Relaxed structures from a DFT study of the hcp Ru(0001) / B32 LiAl(110) junction

They can include metastable forms and reference structures, such as a clean host or a free molecule. Learned potentials proposed many of the starting structures, and made any amorphous part.

The stack (Al31Li31Ru70), relaxed in r2SCAN under constraints:
132
Lattice="4.5847 0 0 0 18.9803 0 0 0 33" pbc="T T F"
Ru 1.533 0 6.5
Ru 3.825 1.356 6.5
Ru 1.533 2.711 6.5
Ru 3.825 4.067 6.5
Ru 1.533 5.423 6.5
Ru 3.825 6.779 6.5
Ru 1.533 8.134 6.5
Ru 3.825 9.49 6.5
Ru 1.533 10.846 6.5
Ru 3.825 12.202 6.5
Ru 1.533 13.557 6.5
Ru 3.825 14.913 6.5
Ru 1.533 16.269 6.5
Ru 3.825 17.625 6.5
Ru 4.58 0 8.642
Ru 2.288 1.356 8.642
Ru 4.58 2.711 8.642
Ru 2.288 4.067 8.642
Ru 4.58 5.423 8.642
Ru 2.288 6.779 8.642
Ru 4.58 8.134 8.642
Ru 2.288 9.49 8.642
Ru 4.58 10.846 8.642
Ru 2.288 12.202 8.642
Ru 4.58 13.557 8.642
Ru 2.288 14.913 8.642
Ru 4.58 16.269 8.642
Ru 2.288 17.625 8.642
Ru 3.824 1.35 10.796
Ru 1.535 2.703 10.785
Ru 3.831 4.06 10.78
Ru 1.539 5.422 10.772
Ru 3.831 6.781 10.772
Ru 1.539 8.139 10.771
Ru 3.832 9.499 10.777
Ru 1.539 10.86 10.781
Ru 3.828 12.215 10.788
Ru 1.532 13.57 10.8
Ru 3.823 14.919 10.804
Ru 1.533 16.272 10.804
Ru 3.825 17.625 10.804
Ru 1.531 18.978 10.803
Ru 0.002 2.712 12.918
Ru 2.296 4.067 12.899
Ru 0.008 5.417 12.899
Ru 2.296 6.777 12.886
Ru 0.006 8.143 12.89
Ru 2.298 9.498 12.908
Ru 0.011 10.856 12.902
Ru 2.297 12.208 12.925
Ru 4.58 0 12.969
Ru 2.288 1.36 12.956
Ru 4.582 13.561 12.962
Ru 2.289 14.92 12.974
Ru 4.584 16.273 12.955
Ru 2.291 17.628 12.953
Ru 1.541 2.751 15.016
Ru 3.836 4.077 15.003
Ru 1.56 5.423 14.992
Ru 3.838 6.77 14.975
Ru 1.568 8.13 14.984
Ru 3.854 9.502 14.996
Ru 1.556 10.841 15.011
Ru 3.838 12.171 15.022
Ru 3.831 1.389 15.071
Ru 1.541 13.527 15.082
Ru 3.831 14.925 15.088
Ru 1.54 16.279 15.062
Ru 3.832 17.623 15.06
Ru 1.535 18.975 15.081
Al 0.053 5.452 17.029
Al 0.069 8.09 17.016
Al 2.197 1.5 17.12
Al 2.356 9.426 17.054
Al 4.483 13.43 17.134
Al 4.481 0.029 17.16
Li 2.342 4.162 17.197
Li 2.406 6.757 17.17
Li 0.048 10.759 17.22
Al 2.188 14.91 17.165
Li 4.56 2.843 17.267
Li 2.263 12.069 17.286
Li 4.513 16.281 17.315
Li 2.219 17.645 17.311
Al 3.8 4.862 19.501
Li 1.347 6.617 19.524
Li 3.777 8.531 19.546
Al 1.569 10.139 19.508
Li 1.591 0.313 19.59
Li 3.832 1.788 19.591
Al 1.55 3.343 19.604
Al 3.914 11.684 19.613
Li 1.603 13.238 19.59
Li 3.912 14.687 19.595
Al 1.67 16.21 19.594
Al 3.958 17.759 19.59
Al 3.911 6.694 21.716
Al 1.637 8.335 21.726
Li 3.961 3.486 21.832
Li 1.635 5.085 21.799
Li 3.951 9.952 21.821
Li 1.694 11.54 21.836
Al 3.992 0.336 21.869
Al 1.682 1.911 21.866
Al 3.992 13.109 21.873
Al 1.71 14.68 21.877
Li 4.004 16.222 21.867
Li 1.71 17.773 21.864
Li 1.638 0.39 24.105
Li 3.93 1.979 24.105
Al 1.638 3.557 24.105
Al 3.93 5.139 24.105
Li 1.638 6.717 24.105
Li 3.93 8.306 24.105
Al 1.638 9.883 24.105
Al 3.93 11.466 24.105
Li 1.638 13.044 24.105
Li 3.93 14.632 24.105
Al 1.638 16.21 24.105
Al 3.93 17.793 24.105
Al 3.93 0.393 26.35
Al 1.638 1.976 26.35
Li 3.93 3.554 26.35
Li 1.638 5.142 26.35
Al 3.93 6.72 26.35
Al 1.638 8.303 26.35
Li 3.93 9.881 26.35
Li 1.638 11.469 26.35
Al 3.93 13.047 26.35
Al 1.638 14.629 26.35
Li 3.93 16.207 26.35
Li 1.638 17.796 26.35

The stack (Al31Li31Ru70), relaxed in r2SCAN under constraints:
132
Lattice="4.5847 0 0 0 18.9803 0 0 0 33" pbc="T T F"
Ru 1.533 0 6.5
Ru 3.825 1.356 6.5
Ru 1.533 2.711 6.5
Ru 3.825 4.067 6.5
Ru 1.533 5.423 6.5
Ru 3.825 6.779 6.5
Ru 1.533 8.134 6.5
Ru 3.825 9.49 6.5
Ru 1.533 10.846 6.5
Ru 3.825 12.202 6.5
Ru 1.533 13.557 6.5
Ru 3.825 14.913 6.5
Ru 1.533 16.269 6.5
Ru 3.825 17.625 6.5
Ru 4.58 0 8.642
Ru 2.288 1.356 8.642
Ru 4.58 2.711 8.642
Ru 2.288 4.067 8.642
Ru 4.58 5.423 8.642
Ru 2.288 6.779 8.642
Ru 4.58 8.134 8.642
Ru 2.288 9.49 8.642
Ru 4.58 10.846 8.642
Ru 2.288 12.202 8.642
Ru 4.58 13.557 8.642
Ru 2.288 14.913 8.642
Ru 4.58 16.269 8.642
Ru 2.288 17.625 8.642
Ru 3.823 1.35 10.796
Ru 1.534 2.703 10.785
Ru 3.83 4.06 10.78
Ru 1.538 5.422 10.771
Ru 3.83 6.78 10.771
Ru 1.538 8.139 10.769
Ru 3.831 9.499 10.775
Ru 1.538 10.86 10.78
Ru 3.828 12.215 10.787
Ru 1.532 13.57 10.8
Ru 3.822 14.919 10.804
Ru 1.532 16.273 10.803
Ru 3.824 17.626 10.804
Ru 1.53 18.978 10.803
Ru 0 2.711 12.919
Ru 2.293 4.066 12.899
Ru 0.006 5.416 12.898
Ru 2.293 6.777 12.883
Ru 0.004 8.143 12.888
Ru 2.296 9.499 12.905
Ru 0.009 10.856 12.9
Ru 2.295 12.208 12.924
Ru 4.577 0 12.97
Ru 2.286 1.36 12.957
Ru 4.581 13.561 12.96
Ru 2.288 14.921 12.972
Ru 4.582 16.274 12.954
Ru 2.289 17.628 12.954
Ru 1.537 2.75 15.018
Ru 3.831 4.077 15.002
Ru 1.555 5.422 14.989
Ru 3.834 6.77 14.971
Ru 1.563 8.132 14.98
Ru 3.849 9.502 14.993
Ru 1.552 10.841 15.008
Ru 3.835 12.171 15.021
Ru 3.827 1.389 15.072
Ru 1.538 13.528 15.079
Ru 3.828 14.924 15.084
Ru 1.537 16.278 15.061
Ru 3.829 17.623 15.06
Ru 1.532 18.975 15.081
Al 0.045 5.456 17.026
Al 0.066 8.091 17.008
Al 2.195 1.501 17.125
Al 2.354 9.427 17.051
Al 4.489 13.428 17.131
Al 4.48 0.026 17.161
Li 2.333 4.168 17.201
Li 2.395 6.767 17.153
Li 0.049 10.755 17.223
Al 2.194 14.906 17.162
Li 4.553 2.847 17.273
Li 2.268 12.067 17.287
Li 4.517 16.275 17.312
Li 2.22 17.641 17.31
Al 3.838 4.821 19.499
Li 1.391 6.558 19.527
Li 3.802 8.505 19.544
Al 1.59 10.131 19.508
Li 1.609 0.289 19.591
Li 3.858 1.75 19.588
Al 1.586 3.3 19.604
Al 3.927 11.67 19.617
Li 1.607 13.226 19.587
Li 3.918 14.673 19.593
Al 1.683 16.195 19.595
Al 3.974 17.74 19.593
Al 3.961 6.668 21.716
Al 1.685 8.306 21.722
Li 4.019 3.456 21.837
Li 1.688 5.052 21.804
Li 4.005 9.929 21.823
Li 1.755 11.522 21.839
Al 4.052 0.313 21.875
Al 1.742 1.883 21.871
Al 4.05 13.091 21.875
Al 1.77 14.659 21.879
Li 4.073 16.2 21.872
Li 1.778 17.751 21.87
Li 1.701 0.366 24.112
Li 3.994 1.955 24.112
Al 1.701 3.533 24.112
Al 3.994 5.115 24.112
Li 1.701 6.693 24.112
Li 3.994 8.282 24.112
Al 1.701 9.859 24.112
Al 3.994 11.442 24.112
Li 1.701 13.02 24.112
Li 3.994 14.608 24.112
Al 1.701 16.186 24.112
Al 3.994 17.769 24.112
Al 3.994 0.369 26.357
Al 1.701 1.952 26.357
Li 3.994 3.53 26.357
Li 1.701 5.118 26.357
Al 3.994 6.696 26.357
Al 1.701 8.279 26.357
Li 3.994 9.857 26.357
Li 1.701 11.445 26.357
Al 3.994 13.023 26.357
Al 1.701 14.605 26.357
Li 3.994 16.183 26.357
Li 1.701 17.772 26.357

The stack (Al31Li31Ru70), relaxed in r2SCAN under constraints:
132
Lattice="4.5847 0 0 0 18.9803 0 0 0 33" pbc="T T F"
Ru 1.533 0 6.5
Ru 3.825 1.356 6.5
Ru 1.533 2.711 6.5
Ru 3.825 4.067 6.5
Ru 1.533 5.423 6.5
Ru 3.825 6.779 6.5
Ru 1.533 8.134 6.5
Ru 3.825 9.49 6.5
Ru 1.533 10.846 6.5
Ru 3.825 12.202 6.5
Ru 1.533 13.557 6.5
Ru 3.825 14.913 6.5
Ru 1.533 16.269 6.5
Ru 3.825 17.625 6.5
Ru 4.58 0 8.642
Ru 2.288 1.356 8.642
Ru 4.58 2.711 8.642
Ru 2.288 4.067 8.642
Ru 4.58 5.423 8.642
Ru 2.288 6.779 8.642
Ru 4.58 8.134 8.642
Ru 2.288 9.49 8.642
Ru 4.58 10.846 8.642
Ru 2.288 12.202 8.642
Ru 4.58 13.557 8.642
Ru 2.288 14.913 8.642
Ru 4.58 16.269 8.642
Ru 2.288 17.625 8.642
Ru 1.535 -0.001 10.785
Ru 3.829 1.356 10.785
Ru 1.538 2.709 10.778
Ru 3.833 4.067 10.777
Ru 1.54 5.428 10.771
Ru 3.83 6.787 10.779
Ru 1.534 8.142 10.784
Ru 3.824 9.496 10.788
Ru 1.533 10.854 10.791
Ru 3.823 12.209 10.796
Ru 1.528 13.563 10.803
Ru 3.821 14.912 10.802
Ru 1.533 16.264 10.795
Ru 3.829 17.621 10.789
Ru 2.297 1.356 12.92
Ru 0.006 2.721 12.907
Ru 2.3 4.082 12.896
Ru 0.012 5.423 12.888
Ru 2.294 6.772 12.907
Ru 4.58 8.136 12.923
Ru 2.285 9.496 12.94
Ru 4.582 10.852 12.925
Ru 2.286 12.205 12.939
Ru 4.584 16.268 12.939
Ru 2.298 17.624 12.915
Ru 0.007 18.978 12.93
Ru 4.574 13.559 12.971
Ru 2.284 14.915 12.972
Ru 3.859 1.366 15.03
Ru 1.564 2.749 15.001
Ru 3.843 4.1 15.016
Ru 1.556 5.417 14.989
Ru 3.832 6.732 14.999
Ru 1.551 8.104 15.029
Ru 3.829 9.505 15.03
Ru 1.534 10.844 15.032
Ru 3.819 12.181 15.043
Ru 1.535 16.293 15.043
Ru 3.837 17.628 15.027
Ru 1.555 18.965 15.021
Ru 1.523 13.535 15.089
Ru 3.82 14.937 15.088
Al 4.552 8.054 17.028
Al 0.023 0.019 17.1
Al 2.331 1.43 17.053
Al 0.103 2.84 17.09
Al 2.242 9.452 17.1
Li 2.41 4.112 17.249
Li 2.364 6.713 17.227
Al 4.423 13.496 17.159
Al 2.139 14.983 17.155
Li 0.075 5.441 17.254
Li 4.525 10.793 17.264
Li 2.18 12.13 17.309
Li 4.492 16.339 17.305
Li 2.286 17.684 17.254
Li 1.327 0.777 19.54
Al 3.781 18.092 19.547
Li 3.45 2.459 19.573
Al 1.073 4.07 19.592
Li 1.134 7.158 19.593
Li 3.616 8.79 19.553
Al 1.483 10.44 19.552
Al 3.835 12.003 19.6
Li 1.531 13.54 19.595
Li 3.822 14.996 19.598
Al 1.542 16.53 19.6
Al 3.399 5.558 19.685
Al 3.695 0.797 21.799
Al 1.354 2.41 21.803
Al 3.619 7.184 21.843
Al 1.387 8.791 21.822
Li 3.694 10.359 21.835
Li 1.416 18.199 21.828
Li 3.653 3.975 21.883
Li 1.341 5.587 21.871
Li 1.443 11.928 21.859
Al 3.76 13.486 21.88
Al 1.471 15.061 21.88
Li 3.738 16.624 21.858
Li 1.39 0.832 24.121
Li 3.682 2.421 24.121
Al 1.39 3.998 24.121
Al 3.682 5.581 24.121
Li 1.39 7.159 24.121
Li 3.682 8.747 24.121
Al 1.39 10.325 24.121
Al 3.682 11.908 24.121
Li 1.39 13.486 24.121
Li 3.682 15.074 24.121
Al 1.39 16.652 24.121
Al 3.682 18.235 24.121
Al 3.682 0.835 26.366
Al 1.39 2.418 26.366
Li 3.682 3.996 26.366
Li 1.39 5.584 26.366
Al 3.682 7.162 26.366
Al 1.39 8.744 26.366
Li 3.682 10.322 26.366
Li 1.39 11.911 26.366
Al 3.682 13.489 26.366
Al 1.39 15.071 26.366
Li 3.682 16.649 26.366
Li 1.39 18.237 26.366

The stack (Al30Li30Ru70), relaxed in r2SCAN under constraints:
130
Lattice="4.5847 0 0 0 18.9803 0 0 0 33" pbc="T T F"
Ru 1.533 0 6.5
Ru 3.825 1.356 6.5
Ru 1.533 2.711 6.5
Ru 3.825 4.067 6.5
Ru 1.533 5.423 6.5
Ru 3.825 6.779 6.5
Ru 1.533 8.134 6.5
Ru 3.825 9.49 6.5
Ru 1.533 10.846 6.5
Ru 3.825 12.202 6.5
Ru 1.533 13.557 6.5
Ru 3.825 14.913 6.5
Ru 1.533 16.269 6.5
Ru 3.825 17.625 6.5
Ru 4.58 0 8.642
Ru 2.288 1.356 8.642
Ru 4.58 2.711 8.642
Ru 2.288 4.067 8.642
Ru 4.58 5.423 8.642
Ru 2.288 6.779 8.642
Ru 4.58 8.134 8.642
Ru 2.288 9.49 8.642
Ru 4.58 10.846 8.642
Ru 2.288 12.202 8.642
Ru 4.58 13.557 8.642
Ru 2.288 14.913 8.642
Ru 4.58 16.269 8.642
Ru 2.288 17.625 8.642
Ru 1.524 0.007 10.781
Ru 3.809 1.362 10.783
Ru 1.516 2.71 10.783
Ru 3.815 4.064 10.781
Ru 1.532 5.422 10.775
Ru 3.828 6.785 10.781
Ru 1.541 8.144 10.794
Ru 3.836 9.496 10.799
Ru 1.547 10.851 10.803
Ru 3.839 12.203 10.804
Ru 1.544 13.557 10.8
Ru 3.835 14.909 10.794
Ru 1.537 16.268 10.781
Ru 3.825 17.629 10.775
Ru 4.552 0.012 12.925
Ru 2.244 1.36 12.924
Ru 4.536 2.714 12.926
Ru 2.259 4.061 12.927
Ru 4.57 5.418 12.892
Ru 2.29 6.769 12.903
Ru 0.015 8.128 12.932
Ru 2.309 14.925 12.933
Ru 0 16.286 12.904
Ru 2.279 17.636 12.893
Ru 2.324 9.496 12.957
Ru 0.037 10.846 12.957
Ru 2.329 12.207 12.96
Ru 0.033 13.558 12.96
Ru 3.756 1.346 15.044
Ru 1.463 2.724 15.046
Ru 3.765 4.098 15.017
Ru 1.51 5.413 14.97
Ru 3.837 6.728 14.996
Ru 1.589 8.093 15.049
Ru 3.884 14.958 15.049
Ru 1.548 16.322 14.998
Ru 3.805 17.639 14.971
Ru 1.474 18.954 15.016
Ru 3.901 9.475 15.066
Ru 1.611 10.845 15.058
Ru 3.905 12.204 15.059
Ru 1.611 13.575 15.069
Al 0.604 1.213 17.127
Al 2.903 2.841 17.126
Al 0.209 7.69 17.124
Al 2.408 9.358 17.124
Al 0.113 13.689 17.125
Al 2.502 15.353 17.125
Li 2.711 5.984 17.239
Li 0.411 17.048 17.241
Li 0.544 4.394 17.255
Li 0.09 10.799 17.29
Li 2.379 12.246 17.29
Li 2.824 18.637 17.255
Li 2.54 7.657 19.431
Li 0.244 15.385 19.435
Li 2.642 1.278 19.474
Li 0.348 2.781 19.473
Al 2.649 4.39 19.463
Al 0.289 6.056 19.454
Li 0.211 9.148 19.508
Al 2.473 10.712 19.527
Al 0.184 12.332 19.527
Li 2.506 13.895 19.508
Al 2.576 16.983 19.456
Al 0.359 18.648 19.464
Al 0.288 1.222 21.743
Al 2.582 2.841 21.743
Li 0.28 4.425 21.73
Li 2.585 5.995 21.731
Li 0.288 17.047 21.733
Li 2.575 18.616 21.729
Al 0.289 7.552 21.758
Al 2.563 9.151 21.765
Li 0.276 10.729 21.768
Li 2.572 12.314 21.769
Al 0.269 13.891 21.766
Al 2.583 15.489 21.759
Li 2.571 1.237 24.03
Li 0.279 2.825 24.03
Al 2.571 4.403 24.03
Al 0.279 5.986 24.03
Li 2.571 7.564 24.03
Li 0.279 9.152 24.03
Al 2.571 10.73 24.03
Al 0.279 12.313 24.03
Li 2.571 13.89 24.03
Li 0.279 15.479 24.03
Al 2.571 17.057 24.03
Al 0.279 18.639 24.03
Al 0.279 1.24 26.276
Al 2.571 2.822 26.276
Li 0.279 4.4 26.276
Li 2.571 5.989 26.276
Al 0.279 7.567 26.276
Al 2.571 9.149 26.276
Li 0.279 10.727 26.276
Li 2.571 12.316 26.276
Al 0.279 13.893 26.276
Al 2.571 15.476 26.276
Li 0.279 17.054 26.276
Li 2.571 18.642 26.276

The stack (Al31Li31Ru70), relaxed in r2SCAN under constraints:
132
Lattice="4.5847 0 0 0 18.9803 0 0 0 33" pbc="T T F"
Ru 1.533 0 6.5
Ru 3.825 1.356 6.5
Ru 1.533 2.711 6.5
Ru 3.825 4.067 6.5
Ru 1.533 5.423 6.5
Ru 3.825 6.779 6.5
Ru 1.533 8.134 6.5
Ru 3.825 9.49 6.5
Ru 1.533 10.846 6.5
Ru 3.825 12.202 6.5
Ru 1.533 13.557 6.5
Ru 3.825 14.913 6.5
Ru 1.533 16.269 6.5
Ru 3.825 17.625 6.5
Ru 4.58 0 8.642
Ru 2.288 1.356 8.642
Ru 4.58 2.711 8.642
Ru 2.288 4.067 8.642
Ru 4.58 5.423 8.642
Ru 2.288 6.779 8.642
Ru 4.58 8.134 8.642
Ru 2.288 9.49 8.642
Ru 4.58 10.846 8.642
Ru 2.288 12.202 8.642
Ru 4.58 13.557 8.642
Ru 2.288 14.913 8.642
Ru 4.58 16.269 8.642
Ru 2.288 17.625 8.642
Ru 1.534 -0.002 10.804
Ru 3.827 1.35 10.799
Ru 1.538 2.704 10.789
Ru 3.829 4.058 10.778
Ru 1.537 5.42 10.774
Ru 3.826 6.78 10.772
Ru 1.535 8.138 10.774
Ru 3.825 9.499 10.776
Ru 1.536 10.859 10.781
Ru 3.827 12.215 10.79
Ru 1.533 13.567 10.802
Ru 3.825 14.918 10.806
Ru 1.536 16.272 10.804
Ru 3.829 17.624 10.803
Ru 0.005 2.715 12.916
Ru 2.298 4.072 12.902
Ru 0 5.417 12.884
Ru 2.28 6.776 12.887
Ru 4.572 8.143 12.883
Ru 2.284 9.502 12.907
Ru 0.002 10.855 12.895
Ru 2.294 12.205 12.922
Ru 0.007 16.274 12.949
Ru 2.3 17.627 12.946
Ru 2.295 1.361 12.953
Ru 4.584 13.559 12.959
Ru 2.293 14.922 12.972
Ru 0.002 18.978 12.966
Ru 1.549 2.751 15.02
Ru 3.838 4.085 15.002
Ru 1.53 5.419 14.997
Ru 3.829 6.769 14.97
Ru 1.528 8.136 14.983
Ru 3.82 9.498 14.99
Ru 1.53 10.837 15.015
Ru 3.836 12.172 15.028
Ru 1.561 0.003 15.074
Ru 3.856 1.381 15.066
Ru 1.558 13.533 15.076
Ru 3.851 14.916 15.08
Ru 1.55 16.279 15.065
Ru 3.844 17.625 15.065
Al 3.044 5.451 17.04
Al 3.027 8.086 17.021
Al 0.915 1.495 17.133
Al 0.74 9.422 17.066
Al 3.204 13.431 17.148
Al 3.21 0.028 17.174
Li 0.76 4.156 17.206
Li 0.691 6.754 17.174
Li 3.051 10.757 17.226
Al 0.923 14.908 17.175
Li 3.133 2.838 17.268
Li 0.837 12.069 17.294
Li 3.184 16.276 17.318
Li 0.889 17.644 17.315
Al 3.894 4.854 19.51
Li 1.758 6.603 19.532
Al 1.526 10.139 19.521
Li 1.521 0.308 19.6
Li 3.86 1.782 19.599
Al 1.557 3.342 19.621
Li 3.904 8.524 19.553
Al 3.777 11.678 19.629
Li 1.508 13.232 19.601
Li 3.778 14.681 19.602
Al 1.434 16.21 19.607
Al 3.739 17.752 19.602
Al 3.759 6.688 21.728
Al 1.452 8.324 21.738
Li 3.706 3.48 21.845
Li 1.454 5.081 21.817
Li 3.718 9.941 21.839
Al 3.676 0.331 21.883
Al 1.405 1.902 21.879
Li 1.394 11.533 21.853
Al 3.674 13.104 21.886
Al 1.373 14.674 21.89
Li 3.658 16.214 21.881
Li 1.374 17.767 21.88
Li 1.435 0.383 24.123
Li 3.727 1.971 24.123
Al 1.435 3.549 24.123
Al 3.727 5.132 24.123
Li 1.435 6.71 24.123
Li 3.727 8.298 24.123
Al 1.435 9.876 24.123
Al 3.727 11.459 24.123
Li 1.435 13.037 24.123
Li 3.727 14.625 24.123
Al 1.435 16.203 24.123
Al 3.727 17.785 24.123
Al 3.727 0.386 26.368
Al 1.435 1.969 26.368
Li 3.727 3.546 26.368
Li 1.435 5.135 26.368
Al 3.727 6.713 26.368
Al 1.435 8.295 26.368
Li 3.727 9.873 26.368
Li 1.435 11.462 26.368
Al 3.727 13.039 26.368
Al 1.435 14.622 26.368
Li 3.727 16.2 26.368
Li 1.435 17.788 26.368

The stack (Al30Li30Ru70), relaxed in r2SCAN under constraints:
130
Lattice="4.5847 0 0 0 18.9803 0 0 0 33" pbc="T T F"
Ru 1.533 0 6.5
Ru 3.825 1.356 6.5
Ru 1.533 2.711 6.5
Ru 3.825 4.067 6.5
Ru 1.533 5.423 6.5
Ru 3.825 6.779 6.5
Ru 1.533 8.134 6.5
Ru 3.825 9.49 6.5
Ru 1.533 10.846 6.5
Ru 3.825 12.202 6.5
Ru 1.533 13.557 6.5
Ru 3.825 14.913 6.5
Ru 1.533 16.269 6.5
Ru 3.825 17.625 6.5
Ru 4.58 0 8.642
Ru 2.288 1.356 8.642
Ru 4.58 2.711 8.642
Ru 2.288 4.067 8.642
Ru 4.58 5.423 8.642
Ru 2.288 6.779 8.642
Ru 4.58 8.134 8.642
Ru 2.288 9.49 8.642
Ru 4.58 10.846 8.642
Ru 2.288 12.202 8.642
Ru 4.58 13.557 8.642
Ru 2.288 14.913 8.642
Ru 4.58 16.269 8.642
Ru 2.288 17.625 8.642
Ru 1.533 0.005 10.781
Ru 3.821 1.36 10.787
Ru 1.527 2.709 10.788
Ru 3.821 4.065 10.791
Ru 1.532 5.423 10.784
Ru 3.821 6.783 10.789
Ru 1.531 8.142 10.792
Ru 3.825 9.496 10.796
Ru 1.538 10.853 10.798
Ru 3.832 12.206 10.796
Ru 1.54 13.559 10.794
Ru 3.835 14.91 10.79
Ru 1.538 16.267 10.777
Ru 3.831 17.629 10.772
Ru 0.001 -0.002 12.93
Ru 2.277 1.346 12.925
Ru 4.567 2.705 12.934
Ru 2.272 4.062 12.933
Ru 4.581 5.423 12.907
Ru 2.28 6.774 12.924
Ru 4.581 8.138 12.932
Ru 2.295 9.501 12.946
Ru 0.014 10.858 12.939
Ru 2.313 12.212 12.948
Ru 2.305 14.924 12.924
Ru 0.003 16.285 12.909
Ru 2.295 17.624 12.887
Ru 0.024 13.56 12.951
Ru 3.821 1.321 15.035
Ru 3.82 4.066 15.013
Ru 1.53 5.392 15.004
Ru 3.813 6.739 15.007
Ru 1.536 8.117 15.048
Ru 3.838 9.519 15.046
Ru 1.564 10.872 15.047
Ru 3.874 12.226 15.049
Ru 3.87 14.963 15.038
Ru 1.549 16.316 14.989
Ru 3.812 17.641 14.976
Ru 1.522 18.926 15.02
Ru 1.529 2.682 15.054
Ru 1.591 13.586 15.061
Al 3.168 2.709 17.098
Al 4.447 8.024 17.072
Al 2.237 9.493 17.131
Al 0.092 13.716 17.122
Al 2.503 15.38 17.124
Al 0.73 1.078 17.153
Li 3.801 5.395 17.168
Li 1.937 6.684 17.219
Li 0.471 17.203 17.248
Li 1.043 4.027 17.28
Li 4.557 10.881 17.292
Li 2.324 12.294 17.295
Li 2.757 1.107 19.308
Li 0.354 15.448 19.433
Al 2.678 17.038 19.407
Li 0.449 2.698 19.515
Al 2.769 4.378 19.468
Al 0.43 6.011 19.506
Li 2.733 7.664 19.515
Li 0.379 9.176 19.537
Li 2.614 13.931 19.519
Al 0.453 18.61 19.543
Al 2.578 10.767 19.557
Al 0.283 12.371 19.552
Al 2.683 2.797 21.724
Li 2.676 5.962 21.749
Li 2.67 18.607 21.707
Al 0.383 1.205 21.782
Li 0.377 4.382 21.762
Al 0.377 7.55 21.768
Al 2.646 9.17 21.782
Li 0.356 10.756 21.779
Li 2.65 12.349 21.794
Al 0.348 13.919 21.783
Al 2.665 15.505 21.76
Li 0.378 17.027 21.785
Li 2.664 1.235 24.044
Li 0.371 2.824 24.044
Al 2.664 4.401 24.044
Al 0.371 5.984 24.044
Li 2.664 7.562 24.044
Li 0.371 9.15 24.044
Al 2.664 10.728 24.044
Al 0.371 12.311 24.044
Li 2.664 13.889 24.044
Li 0.371 15.477 24.044
Al 2.664 17.055 24.044
Al 0.371 18.638 24.044
Al 0.371 1.238 26.289
Al 2.664 2.821 26.289
Li 0.371 4.399 26.289
Li 2.664 5.987 26.289
Al 0.371 7.565 26.289
Al 2.664 9.147 26.289
Li 0.371 10.725 26.289
Li 2.664 12.314 26.289
Al 0.371 13.892 26.289
Al 2.664 15.474 26.289
Li 0.371 17.052 26.289
Li 2.664 18.64 26.289

One of the parted halves (Ru70), relaxed in r2SCAN with the first 28 atoms held:
70
Lattice="4.5847 0 0 0 18.9803 0 0 0 33" pbc="T T F"
Ru 1.533 0 6.5
Ru 3.825 1.356 6.5
Ru 1.533 2.711 6.5
Ru 3.825 4.067 6.5
Ru 1.533 5.423 6.5
Ru 3.825 6.779 6.5
Ru 1.533 8.134 6.5
Ru 3.825 9.49 6.5
Ru 1.533 10.846 6.5
Ru 3.825 12.202 6.5
Ru 1.533 13.557 6.5
Ru 3.825 14.913 6.5
Ru 1.533 16.269 6.5
Ru 3.825 17.625 6.5
Ru 4.58 0 8.642
Ru 2.288 1.356 8.642
Ru 4.58 2.711 8.642
Ru 2.288 4.067 8.642
Ru 4.58 5.423 8.642
Ru 2.288 6.779 8.642
Ru 4.58 8.134 8.642
Ru 2.288 9.49 8.642
Ru 4.58 10.846 8.642
Ru 2.288 12.202 8.642
Ru 4.58 13.557 8.642
Ru 2.288 14.913 8.642
Ru 4.58 16.269 8.642
Ru 2.288 17.625 8.642
Ru 1.534 0.004 10.783
Ru 3.827 1.359 10.783
Ru 1.535 2.715 10.783
Ru 3.827 4.071 10.783
Ru 1.535 5.427 10.783
Ru 3.827 6.783 10.783
Ru 1.535 8.138 10.783
Ru 3.827 9.494 10.783
Ru 1.535 10.85 10.783
Ru 3.827 12.205 10.783
Ru 1.535 13.561 10.783
Ru 3.827 14.917 10.783
Ru 1.535 16.273 10.783
Ru 3.827 17.628 10.782
Ru 4.582 0.001 12.94
Ru 2.289 1.357 12.939
Ru 4.581 2.713 12.94
Ru 2.29 4.069 12.939
Ru 4.582 5.424 12.94
Ru 2.289 6.78 12.939
Ru 4.582 8.136 12.94
Ru 2.29 9.491 12.939
Ru 4.582 10.847 12.939
Ru 2.29 12.203 12.939
Ru 4.582 13.559 12.939
Ru 2.289 14.914 12.939
Ru 4.582 16.27 12.939
Ru 2.29 17.626 12.939
Ru 1.541 0.002 15.006
Ru 3.834 1.358 15.006
Ru 1.54 2.714 15.006
Ru 3.834 4.07 15.006
Ru 1.54 5.425 15.006
Ru 3.834 6.781 15.006
Ru 1.541 8.136 15.006
Ru 3.833 9.493 15.006
Ru 1.541 10.847 15.006
Ru 3.833 12.204 15.006
Ru 1.541 13.56 15.006
Ru 3.834 14.915 15.006
Ru 1.54 16.271 15.006
Ru 3.833 17.626 15.006
